Relaxed surfaces of Zn9Cu7 (Pm-3m)

Miller indices refer to the conventional cell with roughly a = 5.9 Å. A slab's termination, or an adsorbate's site, needn't be the most stable one. Unless it was free, the lattice is the bulk crystal's, which may come from another functional.

A (110) slab (21 Cu and 27 Zn atoms), relaxed in r2SCAN with the first 16 atoms held:
48
Lattice="5.8641 0 0 0 8.2931 0 0 0 24.5339" pbc="T T F"
Cu 0 2.073 11.244
Cu 2.932 2.073 11.244
Zn 1.485 4.147 11.217
Zn 4.379 4.147 11.217
Cu 0 6.22 11.244
Cu 2.932 6.22 11.244
Zn 1.485 0 11.271
Zn 4.379 0 11.271
Cu 0 0 13.317
Cu 2.932 0 13.317
Zn 1.485 2.046 13.317
Zn 4.379 2.046 13.317
Zn 0 4.147 13.317
Cu 2.932 4.147 13.317
Zn 1.485 6.247 13.317
Zn 4.379 6.247 13.317
Zn 1.543 0 6.922
Zn 4.321 0 6.922
Zn 1.416 4.147 7.022
Zn 4.448 4.147 7.022
Cu 0 2.028 7.193
Cu 2.932 2.101 7.177
Cu 2.932 6.192 7.177
Cu 0 6.265 7.193
Zn 0 0 9.074
Cu 2.932 4.147 9.102
Cu 2.932 0 9.181
Zn 1.487 2.1 9.197
Zn 4.377 2.1 9.197
Cu 0 4.147 9.183
Zn 1.487 6.193 9.197
Zn 4.377 6.193 9.197
Zn 1.411 0 15.392
Zn 4.453 0 15.392
Cu 2.932 2.024 15.397
Cu 0 2.118 15.353
Zn 1.525 4.147 15.414
Zn 4.339 4.147 15.414
Cu 0 6.175 15.353
Cu 2.932 6.27 15.397
Cu 2.932 0 17.362
Cu 0 4.147 17.364
Zn 1.474 2.101 17.517
Zn 4.39 2.101 17.517
Cu 2.932 4.147 17.457
Zn 1.474 6.193 17.517
Zn 4.39 6.193 17.517
Zn 0 0 17.69

A (211) slab (35 Cu and 45 Zn atoms), relaxed in r2SCAN with the first 32 atoms held:
80
Lattice="8.2931 0 0 0 10.157 0 0 0 24.9606" pbc="T T F"
Cu 2.073 0 10.693
Cu 6.22 0 10.693
Zn 2.046 2.528 10.677
Zn 6.247 2.528 10.677
Cu 2.073 5.078 10.693
Cu 6.22 5.078 10.693
Zn 2.101 7.629 10.709
Zn 6.192 7.629 10.709
Zn 4.147 0.813 11.89
Zn 0 0.858 11.858
Cu 0 3.386 11.89
Zn 4.147 3.386 11.89
Zn 0 5.914 11.921
Zn 4.147 5.959 11.89
Cu 0 8.464 11.89
Cu 4.147 8.464 11.89
Cu 2.073 1.693 13.087
Cu 6.22 1.693 13.087
Zn 2.046 4.243 13.103
Zn 6.247 4.243 13.103
Cu 2.073 6.771 13.087
Cu 6.22 6.771 13.087
Zn 2.101 9.299 13.071
Zn 6.192 9.299 13.071
Zn 0 0 14.284
Cu 4.147 0 14.284
Zn 4.147 2.528 14.315
Zn 0 2.573 14.284
Cu 0 5.078 14.284
Cu 4.147 5.078 14.284
Zn 0 7.584 14.284
Zn 4.147 7.629 14.252
Zn 4.147 0.091 7.298
Zn 0 2.685 7.327
Zn 4.147 2.685 7.326
Zn 4.147 7.729 7.327
Zn 0 7.767 7.286
Cu 0 0.103 7.431
Cu 0 5.184 7.437
Cu 4.147 5.168 7.4
Zn 2.088 6.364 7.998
Zn 6.205 6.364 7.998
Zn 2.07 1.293 8.096
Zn 6.223 1.293 8.096
Cu 2.075 8.929 8.148
Cu 6.218 8.929 8.148
Cu 2.071 3.857 8.158
Cu 6.223 3.857 8.158
Cu 0 1.496 9.551
Cu 4.147 1.518 9.602
Zn 0 4.021 9.596
Zn 4.147 4.081 9.558
Zn 0 6.564 9.566
Cu 4.147 6.582 9.56
Zn 0 9.168 9.594
Zn 4.147 9.155 9.604
Zn 2.123 1.034 15.383
Zn 6.17 1.034 15.383
Cu 2.095 3.602 15.41
Cu 6.198 3.602 15.41
Zn 2.15 6.107 15.398
Zn 6.143 6.107 15.398
Cu 2.082 8.65 15.397
Cu 6.211 8.65 15.397
Cu 0 6.312 16.721
Cu 0 1.237 16.758
Zn 0 3.8 16.836
Cu 4.147 1.222 16.862
Zn 4.147 3.812 16.916
Zn 4.147 8.831 16.925
Zn 0 8.886 16.897
Cu 2.076 10.063 17.528
Cu 6.217 10.063 17.528
Zn 2.057 2.404 17.635
Zn 6.236 2.404 17.635
Cu 2.028 4.982 17.565
Cu 6.265 4.982 17.565
Zn 1.995 7.499 17.662
Zn 6.298 7.499 17.662
Zn 4.147 6.227 17.827

A (321) slab (49 Cu and 63 Zn atoms), relaxed in r2SCAN with the first 40 atoms held:
112
Lattice="10.157 0 0 3.3857 12.6679 0 0 0 25.1315" pbc="T T F"
Zn 7.629 1.327 10.999
Zn 2.528 1.387 10.978
Cu 5.078 1.357 10.988
Cu 10.157 1.357 10.988
Zn 4.243 7.697 10.957
Cu 6.771 7.691 10.988
Zn 9.299 7.685 11.019
Cu 11.85 7.691 10.988
Zn 2.528 5.405 11.751
Cu 5.078 5.429 11.772
Cu 10.157 5.429 11.772
Zn 7.629 5.453 11.793
Zn 4.198 11.763 11.772
Zn 6.771 11.763 11.772
Zn 9.344 11.763 11.772
Cu 11.85 11.763 11.772
Zn 0.858 3.173 12.524
Zn 12.685 9.531 12.545
Cu 3.386 3.167 12.555
Zn 5.914 3.161 12.587
Cu 8.464 3.167 12.555
Cu 5.078 9.501 12.555
Zn 7.629 9.471 12.566
Cu 10.157 9.501 12.555
Cu 1.693 0.905 13.339
Cu 6.771 0.905 13.339
Zn 9.299 0.881 13.318
Zn 3.386 7.239 13.339
Zn 5.959 7.239 13.339
Cu 8.464 7.239 13.339
Zn 10.97 7.239 13.339
Zn 4.243 0.929 13.36
Zn 4.243 4.947 14.133
Cu 1.693 4.977 14.123
Cu 6.771 4.977 14.123
Zn 9.299 5.007 14.112
Cu 3.386 11.311 14.123
Cu 8.464 11.311 14.123
Zn 11.015 11.317 14.091
Zn 5.914 11.305 14.154
Zn 3.336 12.439 7.227
Zn 10.965 12.418 7.249
Cu 8.424 12.448 7.327
Zn 5.932 12.463 7.262
Zn 4.389 10.208 7.78
Zn 9.426 10.262 7.799
Cu 6.913 10.287 7.935
Cu 11.996 10.25 7.943
Zn 7.709 4.005 8.025
Zn 2.62 3.991 8.06
Zn 6.241 1.789 8.193
Cu 5.123 3.982 8.176
Cu 10.197 3.978 8.169
Zn 1.162 1.784 8.373
Cu 3.74 1.787 8.451
Cu 8.798 1.773 8.458
Zn 10.351 8.041 8.487
Zn 2.768 8.042 8.574
Zn 7.783 8.088 8.591
Cu 5.265 8.099 8.681
Zn 6.317 5.939 9.174
Cu 3.813 5.9 9.288
Cu 8.877 5.925 9.272
Zn 11.399 5.887 9.26
Cu 4.882 12.205 9.523
Zn 7.442 12.22 9.479
Cu 9.948 12.243 9.488
Zn 12.515 12.202 9.523
Cu 1.46 3.567 10.236
Zn 6.53 3.55 10.242
Zn 5.894 9.948 10.189
Cu 3.358 9.977 10.18
Cu 8.436 9.992 10.228
Zn 10.969 9.979 10.219
Zn 3.989 3.583 10.288
Zn 9.133 3.589 10.288
Zn 4.451 9.127 14.836
Zn 9.516 9.118 14.834
Cu 12.072 9.094 14.836
Zn 2.583 2.668 14.889
Zn 7.59 2.682 14.885
Cu 7.016 9.101 14.859
Cu 5.09 2.664 14.964
Zn 10.152 2.711 14.97
Zn 1.065 0.424 15.59
Cu 3.639 0.432 15.62
Zn 6.152 0.36 15.612
Cu 8.687 0.469 15.606
Cu 4.667 6.771 15.796
Cu 9.748 6.777 15.807
Zn 2.152 6.747 15.926
Zn 7.243 6.756 15.876
Cu 3.182 4.554 16.377
Cu 8.283 4.551 16.372
Zn 5.729 4.629 16.511
Zn 10.806 4.675 16.626
Cu 4.695 10.889 16.702
Zn 7.255 10.887 16.782
Zn 12.334 10.901 16.774
Cu 3.337 8.707 16.924
Cu 8.419 8.687 16.948
Zn 10.942 8.645 17.029
Zn 5.84 8.675 17.033
Cu 6.578 2.411 17.147
Cu 1.494 2.427 17.154
Zn 4.038 2.458 17.338
Zn 9.115 2.485 17.45
Zn 9.715 10.795 17.477
Cu 10.164 0.262 17.722
Zn 2.512 0.257 17.833
Cu 5.085 0.283 17.761
Zn 7.629 0.317 17.885

A (210) slab (28 Cu and 36 Zn atoms), relaxed in r2SCAN with the first 28 atoms held:
64
Lattice="5.8641 0 0 0 13.1126 0 0 0 24.5953" pbc="T T F"
Zn 0 2.623 10.322
Cu 2.932 2.623 10.322
Cu 0 9.179 10.322
Cu 2.932 9.179 10.322
Zn 1.485 4.615 10.986
Zn 4.379 4.615 10.986
Zn 1.485 11.154 10.952
Zn 4.379 11.154 10.952
Cu 0 0 11.633
Cu 2.932 0 11.633
Cu 0 6.556 11.633
Cu 2.932 6.556 11.633
Zn 1.485 1.958 12.315
Zn 4.379 1.958 12.315
Zn 1.485 8.497 12.28
Zn 4.379 8.497 12.28
Cu 0 3.934 12.945
Cu 2.932 3.934 12.945
Zn 0 10.49 12.945
Cu 2.932 10.49 12.945
Zn 1.485 5.909 13.574
Zn 4.379 5.909 13.574
Zn 1.485 12.483 13.609
Zn 4.379 12.483 13.609
Cu 0 1.311 14.256
Cu 2.932 1.311 14.256
Cu 0 7.868 14.256
Cu 2.932 7.868 14.256
Zn 1.409 12.631 7.197
Zn 4.455 12.631 7.197
Zn 0 7.742 7.735
Cu 2.932 1.379 7.812
Cu 0 1.451 7.844
Cu 2.932 7.833 7.916
Zn 1.513 3.385 8.224
Zn 4.351 3.385 8.224
Zn 1.467 9.813 8.188
Zn 4.397 9.813 8.188
Cu 2.932 11.693 8.932
Cu 0 5.259 8.962
Cu 2.932 5.29 8.986
Cu 0 11.657 9.01
Zn 1.486 0.583 9.7
Zn 4.378 0.583 9.7
Zn 1.455 7.161 9.716
Zn 4.409 7.161 9.716
Zn 1.467 3.349 14.85
Zn 4.397 3.349 14.85
Zn 1.495 9.828 14.913
Zn 4.369 9.828 14.913
Cu 0 11.864 15.526
Cu 2.932 5.236 15.6
Cu 2.932 11.853 15.583
Zn 0 5.157 15.932
Zn 1.504 7.194 16.284
Zn 4.36 7.194 16.284
Zn 1.461 0.602 16.364
Zn 4.403 0.602 16.364
Cu 0 2.585 16.618
Cu 2.932 2.585 16.615
Cu 0 9.101 16.798
Cu 2.932 9.151 16.855
Zn 1.419 11.031 17.395
Zn 4.445 11.031 17.395
